Relaxed structures from a DFT study of the coincidence interface of Pnma NiSi(010) with two sheets of graphene

They can include metastable forms and reference structures, such as a clean host or a free molecule. Learned potentials proposed many of the starting structures, and made any amorphous part.

A slab (C84Ni39Si39), relaxed in r2SCAN+rVV10 with the first 42 atoms held:
162
Lattice="5.0979 5.5565 0 -10.1958 11.1131 0 0 0 24.2858" pbc="T T F"
C 0 0 18.298
C 0.324 1.411 18.298
C 1.699 1.852 18.298
C -0.728 2.381 18.298
C 2.023 3.263 18.298
C 3.399 3.704 18.298
C -0.405 3.793 18.298
C 0.971 4.234 18.298
C -2.832 4.322 18.298
C -1.457 4.763 18.298
C 3.722 5.116 18.298
C -3.884 5.292 18.298
C 1.295 5.645 18.298
C 2.67 6.086 18.298
C -1.133 6.174 18.298
C 0.243 6.615 18.298
C -3.56 6.703 18.298
C -2.185 7.144 18.298
C -5.988 7.232 18.298
C 2.994 7.497 18.298
C -4.612 7.673 18.298
C 0.566 8.026 18.298
C -7.04 8.203 18.298
C 1.942 8.467 18.298
C -1.861 8.555 18.298
C -0.486 8.996 18.298
C -4.289 9.085 18.298
C -2.913 9.526 18.298
C -6.716 9.614 18.298
C -9.144 10.143 18.298
C -5.341 10.055 18.298
C -0.162 10.408 18.298
C -7.768 10.584 18.298
C -2.589 10.937 18.298
C -1.214 11.378 18.298
C -5.017 11.466 18.298
C -3.641 11.907 18.298
C -7.445 11.995 18.298
C -6.069 12.436 18.298
C -3.318 13.318 18.298
C -5.745 13.847 18.298
C -4.37 14.288 18.298
Si -2.113 2.935 5.038
Si 2.658 3.191 5.147
Si 0.443 4.952 5.065
Ni -5.902 7.33 5.13
Si -2.24 8.551 5.12
Si -7.682 8.852 5.102
Si 0.161 10.811 5.068
Si -5.033 10.86 5.116
Si -4.717 16.008 5.141
Ni 2.162 6.378 5.18
Ni -3.151 6.533 5.214
Ni -0.475 7.112 5.154
Ni -3.281 12.257 5.21
Ni -0.405 1.501 5.266
Ni -8.164 12.093 5.282
Ni -5.741 12.965 5.286
Ni -3.207 4.347 6.493
Si -1.491 5.773 6.522
Si -4.277 7.908 6.53
Ni -0.652 9.31 6.542
Ni -3.337 10.038 6.517
Si 1.1 7.752 6.594
Si -1.681 11.533 6.638
Ni -0.576 3.671 6.69
Ni -5.909 9.437 6.66
Si 1.085 2.159 6.912
Ni 1.932 4.405 6.909
Si 3.602 5.97 6.871
Si -6.69 11.639 6.911
Si -4.16 13.415 6.882
Ni -5.79 14.937 6.905
Ni -8.344 10.06 6.975
Ni -3.165 6.557 8.018
Ni -0.612 7.213 8.075
Si -2.348 8.724 8.102
Si 0.244 10.632 8.126
Si -2.245 3.172 8.271
Si 0.259 5.052 8.346
Ni -5.711 7.186 8.311
Ni 1.937 6.598 8.416
Si -4.831 10.54 8.367
Ni -3.153 12.075 8.449
Si -7.363 8.692 8.471
Ni -0.566 1.708 8.559
Si 2.835 3.19 8.602
Ni -5.689 12.773 8.635
Si -4.806 16.199 8.564
Ni -8.196 12.11 8.705
Ni -0.779 9.294 9.602
Ni -3.25 4.542 9.667
Si -1.626 6.075 9.754
Si -3.974 7.793 9.833
Ni -3.217 9.904 9.85
Ni 1.749 4.569 10.043
Si 0.854 7.938 9.961
Ni -5.728 9.189 10.023
Ni -0.74 3.907 10.071
Si 3.479 5.943 10.142
Si -1.592 11.449 10.099
Ni -8.262 9.905 10.183
Si -6.449 11.27 10.224
Si -4.087 13.232 10.2
Ni -5.768 14.936 10.157
Si 1.026 2.463 10.261
Ni -5.375 7.044 11.388
Ni -0.966 7.383 11.444
Ni -8.115 12.086 11.445
Ni -0.705 1.832 11.519
Si -2.529 3.352 11.525
Si 0.121 5.393 11.514
Ni 1.868 6.732 11.471
Si -7.187 8.304 11.604
Si -9.937 10.867 11.647
Si -6.207 13.217 11.627
Si -3.171 6.334 11.663
Si -1.813 9.531 11.652
Ni 0.489 10.083 11.658
Ni -4.297 14.289 12.163
C -4.381 14.356 14.828
C -0.014 0.07 14.901
C 1.686 1.92 14.906
C -0.743 2.449 14.914
C 0.632 2.891 14.908
C -1.797 3.421 14.937
C 3.383 3.773 14.89
C 0.957 4.301 14.915
C 2.33 4.744 14.904
C -0.097 5.273 14.936
C 2.655 6.154 14.91
C 4.03 6.596 14.909
C 1.601 7.125 14.934
C -7.049 8.269 14.92
C -5.677 8.712 14.935
C -8.1 9.244 14.88
C -5.352 10.121 14.914
C -3.979 10.563 14.923
C -7.779 10.653 14.9
C -6.406 11.093 14.903
C -8.834 11.624 14.903
C -3.652 11.971 14.905
C -2.279 12.416 14.929
C -6.082 12.502 14.892
C -4.706 12.94 14.865
C -7.136 13.475 14.896
C -5.44 15.331 14.869
C -1.472 4.831 14.951
C -3.899 5.359 14.976
C -2.525 5.802 14.972
C -4.952 6.331 14.969
C 0.228 6.683 14.95
C -2.199 7.211 14.973
C -4.625 7.74 14.956
C -0.825 7.654 14.966
C -3.252 8.182 14.964
C 1.927 8.535 14.951
C -0.5 9.063 14.973
C 0.874 9.506 14.967
C -2.927 9.592 14.953
C -1.552 10.035 14.967
C -1.227 11.445 14.96

A slab (C84Ni40Si40), relaxed in r2SCAN+rVV10 with the first 42 atoms held:
164
Lattice="5.0979 5.5565 0 -10.1958 11.1131 0 0 0 24.2858" pbc="T T F"
C 0 0 18.298
C 1.699 1.852 18.298
C -0.728 2.381 18.298
C 0.647 2.822 18.298
C -1.78 3.352 18.298
C 3.399 3.704 18.298
C 0.971 4.234 18.298
C 2.347 4.675 18.298
C -1.457 4.763 18.298
C -0.081 5.204 18.298
C -3.884 5.292 18.298
C -2.508 5.733 18.298
C 2.67 6.086 18.298
C -4.936 6.262 18.298
C 4.046 6.527 18.298
C 0.243 6.615 18.298
C -2.185 7.144 18.298
C 1.618 7.056 18.298
C -0.809 7.585 18.298
C -4.612 7.673 18.298
C -3.237 8.114 18.298
C -7.04 8.203 18.298
C 1.942 8.467 18.298
C -5.664 8.644 18.298
C -0.486 8.996 18.298
C -8.092 9.173 18.298
C 0.89 9.437 18.298
C -2.913 9.526 18.298
C -1.537 9.967 18.298
C -5.341 10.055 18.298
C -3.965 10.496 18.298
C -7.768 10.584 18.298
C -6.393 11.025 18.298
C -1.214 11.378 18.298
C -8.82 11.554 18.298
C -3.641 11.907 18.298
C -2.266 12.348 18.298
C -6.069 12.436 18.298
C -4.693 12.877 18.298
C -7.121 13.406 18.298
C -4.37 14.288 18.298
C -5.422 15.258 18.298
Si -0.697 0.852 4.91
Si -3.25 4.393 4.905
Si 1.851 4.392 4.905
Si -5.772 6.373 4.899
Si -0.683 6.383 4.909
Si -8.323 9.928 4.907
Si -3.228 9.928 4.909
Si -5.785 11.955 4.9
Ni 1.033 2.28 4.996
Ni -1.517 2.962 4.996
Ni -4.049 7.815 4.996
Ni 1.039 7.829 4.997
Ni -6.594 8.492 4.986
Ni -1.498 8.5 4.998
Ni -4.054 13.379 4.995
Ni -6.613 14.067 4.985
Si 0.046 3.548 6.523
Ni -1.62 5.065 6.533
Ni 3.477 5.069 6.517
Ni -4.163 5.711 6.541
Ni 0.931 5.717 6.534
Si -2.494 7.234 6.526
Si 2.595 7.243 6.526
Si -5.043 9.091 6.516
Si 0.057 9.094 6.532
Ni -6.709 10.617 6.51
Ni -1.611 10.614 6.526
Ni -9.264 11.27 6.508
Ni -4.162 11.264 6.515
Si -7.595 12.79 6.508
Si -2.488 12.781 6.51
Si -5.052 14.659 6.507
Si -0.664 0.761 8.182
Ni 1.018 2.266 8.182
Ni -1.534 2.951 8.201
Si -3.212 4.457 8.204
Si 1.884 4.457 8.19
Si -5.762 6.317 8.194
Si -0.664 6.316 8.199
Ni -4.081 7.823 8.197
Ni 1.016 7.822 8.21
Ni -6.63 8.509 8.181
Ni -1.533 8.508 8.198
Si -8.308 10.014 8.171
Si -3.212 10.013 8.185
Si -5.762 11.874 8.176
Ni -4.08 13.38 8.171
Ni -6.631 14.066 8.18
Ni 3.487 5.055 9.846
Ni -6.715 10.623 9.844
Ni -9.258 11.269 9.831
Ni -4.166 11.276 9.838
Si -5.041 14.649 9.847
Si 0.056 3.532 9.863
Ni -1.61 5.06 9.865
Ni -4.166 5.715 9.867
Ni 0.933 5.707 9.866
Si -2.5 7.236 9.871
Si 2.605 7.222 9.87
Si -5.053 9.104 9.856
Si 0.043 9.102 9.873
Ni -1.621 10.624 9.86
Si -7.589 12.793 9.852
Si -2.503 12.801 9.854
Ni 1.051 2.253 11.384
Ni -1.495 2.93 11.392
Ni -4.066 7.836 11.387
Ni 1.042 7.825 11.389
Ni -6.614 8.519 11.387
Ni -1.516 8.511 11.399
Ni -4.055 13.39 11.387
Ni -6.594 14.058 11.386
Si -0.671 0.811 11.464
Si -3.221 4.37 11.457
Si 1.871 4.368 11.461
Si -5.794 6.408 11.457
Si -0.689 6.401 11.467
Si -3.248 9.949 11.461
Si -8.345 9.954 11.46
Si -5.776 11.941 11.46
C 0.408 1.292 14.934
C -0.645 2.264 14.937
C 2.108 3.144 14.934
C -0.319 3.673 14.937
C 1.055 4.115 14.936
C -2.746 4.202 14.931
C -1.372 4.644 14.934
C 3.807 4.997 14.929
C -3.8 5.174 14.921
C 1.38 5.526 14.933
C 2.754 5.968 14.932
C -1.047 6.055 14.927
C 0.327 6.497 14.931
C -3.475 6.585 14.919
C -2.101 7.027 14.922
C -5.903 7.114 14.924
C 3.079 7.378 14.935
C -4.528 7.556 14.922
C 0.653 7.907 14.923
C -6.956 8.085 14.918
C 2.027 8.349 14.934
C -1.776 8.437 14.918
C -0.401 8.879 14.914
C -4.203 8.966 14.927
C -2.83 9.408 14.926
C -6.631 9.495 14.92
C -5.257 9.937 14.924
C -9.06 10.024 14.926
C -0.076 10.289 14.917
C -7.685 10.466 14.924
C -2.505 10.818 14.922
C -4.932 11.347 14.926
C -1.13 11.26 14.919
C -3.558 11.789 14.922
C -7.36 11.876 14.928
C -5.986 12.318 14.93
C -8.413 12.847 14.931
C -3.233 13.199 14.916
C -5.661 13.728 14.929
C -4.287 14.17 14.923
C -6.714 14.699 14.928
C -5.015 16.552 14.931

A slab (C84Ni40Si40), relaxed in r2SCAN+rVV10 with the first 42 atoms held:
164
Lattice="5.0979 5.5565 0 -10.1958 11.1131 0 0 0 24.2858" pbc="T T F"
C 0 0 18.298
C 0.324 1.411 18.298
C 1.699 1.852 18.298
C -0.728 2.381 18.298
C 2.023 3.263 18.298
C 3.399 3.704 18.298
C -0.405 3.793 18.298
C 0.971 4.234 18.298
C -2.832 4.322 18.298
C -1.457 4.763 18.298
C 3.722 5.116 18.298
C -3.884 5.292 18.298
C 1.295 5.645 18.298
C 2.67 6.086 18.298
C -1.133 6.174 18.298
C 0.243 6.615 18.298
C -3.56 6.703 18.298
C -2.185 7.144 18.298
C -5.988 7.232 18.298
C 2.994 7.497 18.298
C -4.612 7.673 18.298
C 0.566 8.026 18.298
C -7.04 8.203 18.298
C 1.942 8.467 18.298
C -1.861 8.555 18.298
C -0.486 8.996 18.298
C -4.289 9.085 18.298
C -2.913 9.526 18.298
C -6.716 9.614 18.298
C -9.144 10.143 18.298
C -5.341 10.055 18.298
C -0.162 10.408 18.298
C -7.768 10.584 18.298
C -2.589 10.937 18.298
C -1.214 11.378 18.298
C -5.017 11.466 18.298
C -3.641 11.907 18.298
C -7.445 11.995 18.298
C -6.069 12.436 18.298
C -3.318 13.318 18.298
C -5.745 13.847 18.298
C -4.37 14.288 18.298
Si -0.863 4.791 4.79
Si 1.736 8.257 4.833
Si -3.47 8.363 4.784
Si -0.955 10.442 4.837
Si -5.876 15.801 4.836
Si 1.686 2.788 4.871
Ni 0.877 6.182 4.931
Ni -4.295 6.262 4.885
Ni 3.476 6.835 4.912
Ni -1.735 6.901 4.852
Si -6.015 10.379 4.852
Ni -4.304 11.846 4.935
Ni -1.793 12.534 4.938
Si -3.552 13.986 4.86
Ni -9.29 11.759 4.981
Ni -6.776 12.497 4.975
Ni 0.723 9.667 6.325
Ni -1.787 3.451 6.389
Si -2.701 5.625 6.369
Si 2.46 5.603 6.432
Si -5.275 7.528 6.414
Si -0.183 7.506 6.362
Ni -1.853 9.024 6.375
Ni -4.397 9.685 6.448
Si -2.765 11.214 6.448
Si -0.113 1.937 6.47
Ni 0.753 4.108 6.469
Ni -6.938 9.063 6.47
Ni -6.88 14.576 6.515
Si -7.76 11.252 6.564
Si -5.228 13.049 6.566
Ni -4.337 15.252 6.592
Ni -4.283 6.204 8.039
Ni 0.819 6.235 8.014
Si 1.691 8.438 8.012
Si -0.868 10.258 8.017
Si -0.896 4.729 8.078
Ni -1.745 6.903 8.054
Ni 3.362 6.94 8.103
Si -3.439 8.395 8.078
Ni -1.749 12.457 8.08
Si 1.725 2.868 8.155
Si 4.247 4.751 8.163
Si -5.946 10.287 8.157
Ni -9.374 11.832 8.182
Ni -4.268 11.782 8.246
Si -3.407 13.98 8.225
Ni -6.786 12.481 8.289
Ni 0.723 9.692 9.647
Ni 0.719 4.174 9.709
Si -5.321 7.428 9.688
Si -0.099 7.49 9.667
Ni -1.807 8.968 9.687
Si -2.6 11.103 9.737
Si -0.197 2.032 9.789
Ni -1.883 3.523 9.773
Si -2.723 5.699 9.787
Si 2.388 5.679 9.758
Ni -6.911 9.042 9.756
Ni -4.345 9.608 9.789
Ni -6.881 14.624 9.843
Ni -4.412 15.291 9.806
Si -7.806 11.152 9.875
Si -5.08 13.145 9.972
Si 1.652 2.848 11.33
Ni -4.43 6.147 11.277
Ni 0.835 6.24 11.271
Ni -1.596 6.97 11.293
Ni 3.309 6.999 11.301
Ni -4.084 11.672 11.309
Ni -9.385 11.884 11.294
Ni -6.783 12.533 11.258
Si -0.877 4.803 11.36
Si 4.207 4.928 11.368
Si -3.339 8.265 11.382
Si 1.515 8.397 11.438
Si -5.996 10.453 11.439
Si -0.652 9.756 11.544
Ni -5.493 8.343 11.779
Si -1.709 12.078 11.764
C -0.267 0.315 14.887
C 1.432 2.166 14.889
C -0.995 2.696 14.9
C 0.379 3.138 14.896
C -2.048 3.667 14.919
C 3.131 4.019 14.884
C 0.704 4.548 14.906
C 2.078 4.99 14.896
C -1.723 5.077 14.926
C -0.349 5.519 14.922
C -4.151 5.606 14.944
C -2.776 6.048 14.935
C 2.403 6.4 14.903
C 3.778 6.842 14.892
C -0.023 6.929 14.931
C 1.35 7.371 14.924
C -2.451 7.458 14.941
C -1.077 7.899 14.941
C -4.878 7.986 14.938
C -3.504 8.429 14.943
C -7.308 8.516 14.922
C 1.675 8.781 14.931
C -5.934 8.958 14.921
C -8.361 9.488 14.895
C -3.18 9.839 14.943
C 0.622 9.752 14.947
C -5.607 10.37 14.915
C -4.234 10.811 14.924
C -8.035 10.898 14.886
C -6.661 11.34 14.896
C -9.089 11.869 14.883
C -3.909 12.222 14.918
C -2.535 12.664 14.941
C -6.336 12.751 14.887
C -4.962 13.193 14.894
C -7.39 13.722 14.885
C -4.637 14.602 14.887
C -5.69 15.574 14.882
C -5.204 6.576 14.954
C -0.752 9.31 14.952
C -1.806 10.281 14.958
C -1.481 11.692 14.958

A slab (C84Ni41Si41), relaxed in r2SCAN+rVV10 with the first 42 atoms held:
166
Lattice="5.0979 5.5565 0 -10.1958 11.1131 0 0 0 24.2858" pbc="T T F"
C 0 0 18.298
C 1.699 1.852 18.298
C -0.728 2.381 18.298
C 0.647 2.822 18.298
C -1.78 3.352 18.298
C 3.399 3.704 18.298
C 0.971 4.234 18.298
C 2.347 4.675 18.298
C -1.457 4.763 18.298
C -0.081 5.204 18.298
C -3.884 5.292 18.298
C -2.508 5.733 18.298
C 2.67 6.086 18.298
C -4.936 6.262 18.298
C 4.046 6.527 18.298
C 0.243 6.615 18.298
C -2.185 7.144 18.298
C 1.618 7.056 18.298
C -0.809 7.585 18.298
C -4.612 7.673 18.298
C -3.237 8.114 18.298
C -7.04 8.203 18.298
C 1.942 8.467 18.298
C -5.664 8.644 18.298
C -0.486 8.996 18.298
C -8.092 9.173 18.298
C 0.89 9.437 18.298
C -2.913 9.526 18.298
C -1.537 9.967 18.298
C -5.341 10.055 18.298
C -3.965 10.496 18.298
C -7.768 10.584 18.298
C -6.393 11.025 18.298
C -1.214 11.378 18.298
C -8.82 11.554 18.298
C -3.641 11.907 18.298
C -2.266 12.348 18.298
C -6.069 12.436 18.298
C -4.693 12.877 18.298
C -7.121 13.406 18.298
C -4.37 14.288 18.298
C -5.422 15.258 18.298
Si -3.787 7.579 4.699
Si -1.291 9.67 4.729
Si -6.464 9.814 4.734
Si -3.857 13.272 4.726
Si 1.153 2.263 4.798
Si -1.195 3.994 4.76
Si 3.788 4.184 4.783
Ni -4.639 5.497 4.814
Ni -2.053 6.14 4.816
Si 1.262 7.663 4.79
Ni -4.711 11.189 4.804
Ni -2.143 11.789 4.803
Ni 0.484 5.518 4.896
Ni 3.016 6.299 4.895
Ni -9.787 11.222 4.88
Ni -7.285 11.918 4.867
Ni -4.797 8.989 6.235
Si -5.665 6.828 6.283
Ni -2.233 8.313 6.305
Ni -7.331 8.393 6.287
Si -3.144 10.493 6.278
Si -3.08 4.939 6.355
Si -0.556 6.797 6.382
Ni 0.326 8.983 6.372
Si -8.226 10.601 6.397
Si -5.667 12.462 6.351
Ni -7.328 13.987 6.427
Ni -4.775 14.623 6.358
Si -0.536 1.308 6.485
Ni -2.207 2.801 6.455
Si 2.032 5.034 6.469
Ni 0.344 3.493 6.553
Si -6.328 9.645 7.935
Ni -2.179 11.787 7.921
Ni -4.712 5.543 7.979
Ni -2.176 6.245 8.032
Si -3.876 7.746 7.961
Si -1.32 9.594 7.971
Ni -4.682 11.152 7.989
Si -3.813 13.362 8.007
Si -1.305 4.081 8.136
Ni 0.413 5.573 8.103
Si 1.289 7.775 8.072
Ni -9.763 11.161 8.142
Ni -7.195 11.852 8.066
Si -6.315 15.188 8.108
Si 1.325 2.233 8.16
Ni 2.969 6.287 8.175
Ni -7.302 8.413 9.547
Si -5.791 6.756 9.565
Ni -2.317 8.335 9.619
Ni 0.268 9.068 9.629
Si -3.12 10.485 9.591
Si -0.567 6.891 9.66
Ni -4.807 8.957 9.693
Si -8.109 10.536 9.711
Si -5.548 12.418 9.702
Ni -4.693 14.594 9.739
Si -0.555 1.343 9.811
Ni -2.267 2.897 9.843
Ni 0.326 3.474 9.82
Si 2.002 4.966 9.786
Si -3.172 5.093 9.79
Ni -7.243 13.937 9.796
Ni -4.995 5.468 11.201
Ni 0.416 5.637 11.232
Ni -9.663 11.139 11.245
Si -1.331 4.295 11.347
Ni 2.913 6.345 11.254
Ni -2.065 6.48 11.319
Si -3.981 7.548 11.322
Ni -4.502 11.177 11.274
Ni -7.124 11.779 11.268
Si 1.351 2.11 11.362
Si 3.812 4.32 11.386
Si 1.143 7.77 11.412
Si -6.304 9.732 11.4
Si -3.397 13.277 11.443
Si -1.072 8.809 11.578
Ni -6.239 7.543 11.692
Si -2.166 11.041 11.768
Ni -5.531 13.478 11.811
C 0.385 1.318 14.889
C -0.669 2.289 14.891
C 2.084 3.171 14.885
C -0.344 3.7 14.898
C 1.03 4.142 14.891
C -2.771 4.229 14.921
C -1.397 4.671 14.915
C 3.783 5.024 14.887
C -3.824 5.2 14.938
C 1.355 5.552 14.895
C 2.729 5.994 14.889
C -1.072 6.081 14.926
C 0.302 6.523 14.916
C -3.499 6.61 14.949
C -2.125 7.051 14.943
C 3.055 7.404 14.895
C 0.627 7.933 14.93
C 2.001 8.375 14.914
C -6.654 9.522 14.935
C -5.28 9.963 14.943
C -9.082 10.051 14.899
C -7.707 10.492 14.91
C -4.954 11.373 14.931
C -7.383 11.902 14.896
C -6.009 12.343 14.896
C -8.437 12.873 14.889
C -3.255 13.226 14.941
C -5.683 13.755 14.88
C -4.307 14.198 14.906
C -6.739 14.728 14.883
C -5.038 16.578 14.888
C -5.925 7.14 14.961
C -4.551 7.581 14.96
C -6.979 8.112 14.95
C -1.8 8.462 14.957
C -0.426 8.904 14.951
C -4.226 8.991 14.957
C -2.854 9.432 14.965
C -0.1 10.315 14.953
C -2.528 10.844 14.964
C -1.152 11.286 14.968
C -3.582 11.817 14.952

A slab (C84Ni41Si41), relaxed in r2SCAN+rVV10 with the first 42 atoms held:
166
Lattice="5.0979 5.5565 0 -10.1958 11.1131 0 0 0 24.2858" pbc="T T F"
C 0 0 18.298
C 1.699 1.852 18.298
C -0.728 2.381 18.298
C 0.647 2.822 18.298
C -1.78 3.352 18.298
C 3.399 3.704 18.298
C 0.971 4.234 18.298
C 2.347 4.675 18.298
C -1.457 4.763 18.298
C -0.081 5.204 18.298
C -3.884 5.292 18.298
C -2.508 5.733 18.298
C 2.67 6.086 18.298
C -4.936 6.262 18.298
C 4.046 6.527 18.298
C 0.243 6.615 18.298
C -2.185 7.144 18.298
C 1.618 7.056 18.298
C -0.809 7.585 18.298
C -4.612 7.673 18.298
C -3.237 8.114 18.298
C -7.04 8.203 18.298
C 1.942 8.467 18.298
C -5.664 8.644 18.298
C -0.486 8.996 18.298
C -8.092 9.173 18.298
C 0.89 9.437 18.298
C -2.913 9.526 18.298
C -1.537 9.967 18.298
C -5.341 10.055 18.298
C -3.965 10.496 18.298
C -7.768 10.584 18.298
C -6.393 11.025 18.298
C -1.214 11.378 18.298
C -8.82 11.554 18.298
C -3.641 11.907 18.298
C -2.266 12.348 18.298
C -6.069 12.436 18.298
C -4.693 12.877 18.298
C -7.121 13.406 18.298
C -4.37 14.288 18.298
C -5.422 15.258 18.298
Si -6.74 9.533 4.633
Si -4.048 12.874 4.588
Si 0.799 2.064 4.701
Si -1.405 3.73 4.729
Si 3.389 4.07 4.7
Si -3.988 7.258 4.675
Si -1.388 9.251 4.711
Ni -4.944 10.827 4.712
Ni -2.306 11.408 4.72
Ni -7.651 11.624 4.747
Si 0.887 7.589 4.81
Ni 0.309 10.693 4.82
Ni -5.054 16.587 4.794
Ni 0.229 5.363 4.894
Ni -2.237 5.885 4.857
Ni 2.658 6.181 4.88
Ni -5.049 8.681 6.117
Si -5.996 12.166 6.143
Ni -2.502 13.61 6.133
Ni -5.11 14.308 6.096
Si -5.875 6.518 6.217
Si -8.568 10.249 6.201
Si -3.355 10.164 6.173
Ni -2.444 8.035 6.327
Ni -7.645 13.738 6.255
Si -0.84 1.121 6.423
Si -3.282 4.74 6.44
Ni 0.076 3.293 6.541
Si 1.75 4.832 6.483
Si -0.746 6.553 6.475
Ni 2.628 8.175 6.493
Ni 0.123 8.762 6.61
Si -6.667 9.295 7.78
Ni -5.011 10.82 7.76
Ni -7.53 11.504 7.848
Ni -2.45 11.547 7.797
Si -4.2 13.023 7.786
Si -4.11 7.56 7.94
Si -1.606 9.427 7.98
Ni 0.152 10.924 8.022
Si -6.553 14.842 7.959
Ni -4.962 16.436 7.957
Si 1.05 1.953 8.077
Ni -2.397 6.053 8.086
Si -1.481 3.828 8.199
Ni 0.211 5.343 8.199
Ni 2.781 5.982 8.207
Si 1.154 7.509 8.2
Ni -2.652 13.599 9.349
Si -8.52 10.146 9.435
Si -6.005 6.704 9.477
Ni -5.159 8.881 9.522
Si -3.456 10.39 9.515
Ni 0.029 8.916 9.593
Si -5.942 11.733 9.606
Ni -7.502 13.547 9.613
Ni -5.08 14.046 9.648
Si -0.828 6.752 9.665
Ni -2.571 8.255 9.659
Si -0.645 0.986 9.833
Ni 0.124 3.133 9.81
Si 1.857 4.555 9.763
Si -3.321 4.789 9.761
Ni 2.716 8.138 9.927
Ni 0.23 5.392 11.053
Ni -4.936 5.618 11.096
Ni 2.792 5.898 11.207
Ni -2.386 6.298 11.24
Ni -3.766 11.918 11.168
Ni -4.727 16.17 11.234
Si -1.484 4.102 11.32
Si 0.99 7.491 11.332
Ni -7.257 10.278 11.308
Si -8.383 12.303 11.345
Si -4.19 7.761 11.382
Si -6.573 14.86 11.407
Ni -6.527 7.628 11.525
Si -3.662 14.119 11.539
Si -1.2 8.554 11.61
Ni -6.179 12.627 11.6
Si -5.091 10.135 11.67
Si -1.938 10.867 11.687
C 0.319 1.334 14.894
C -0.734 2.306 14.887
C 2.018 3.187 14.899
C -0.409 3.716 14.891
C -2.836 4.245 14.907
C 0.965 4.158 14.891
C -1.462 4.687 14.903
C 3.718 5.039 14.9
C -3.89 5.216 14.925
C 1.29 5.567 14.89
C 2.664 6.01 14.887
C -1.137 6.097 14.914
C 0.236 6.538 14.906
C -3.565 6.626 14.937
C -2.191 7.067 14.934
C -5.991 7.156 14.95
C 2.99 7.42 14.887
C 0.562 7.949 14.917
C -7.046 8.128 14.947
C 1.936 8.391 14.902
C -1.866 8.478 14.949
C -0.491 8.92 14.94
C -6.721 9.538 14.949
C -9.148 10.067 14.924
C -0.165 10.33 14.939
C -7.774 10.509 14.934
C -7.449 11.918 14.923
C -6.075 12.361 14.931
C -8.503 12.89 14.904
C -3.323 13.241 14.948
C -5.75 13.771 14.924
C -4.376 14.213 14.935
C -6.804 14.743 14.909
C -5.104 16.594 14.905
C -4.618 7.597 14.955
C -4.293 9.007 14.964
C -2.919 9.448 14.963
C -5.346 9.979 14.96
C -2.595 10.86 14.957
C -1.219 11.302 14.95
C -5.021 11.39 14.955
C -3.648 11.832 14.959
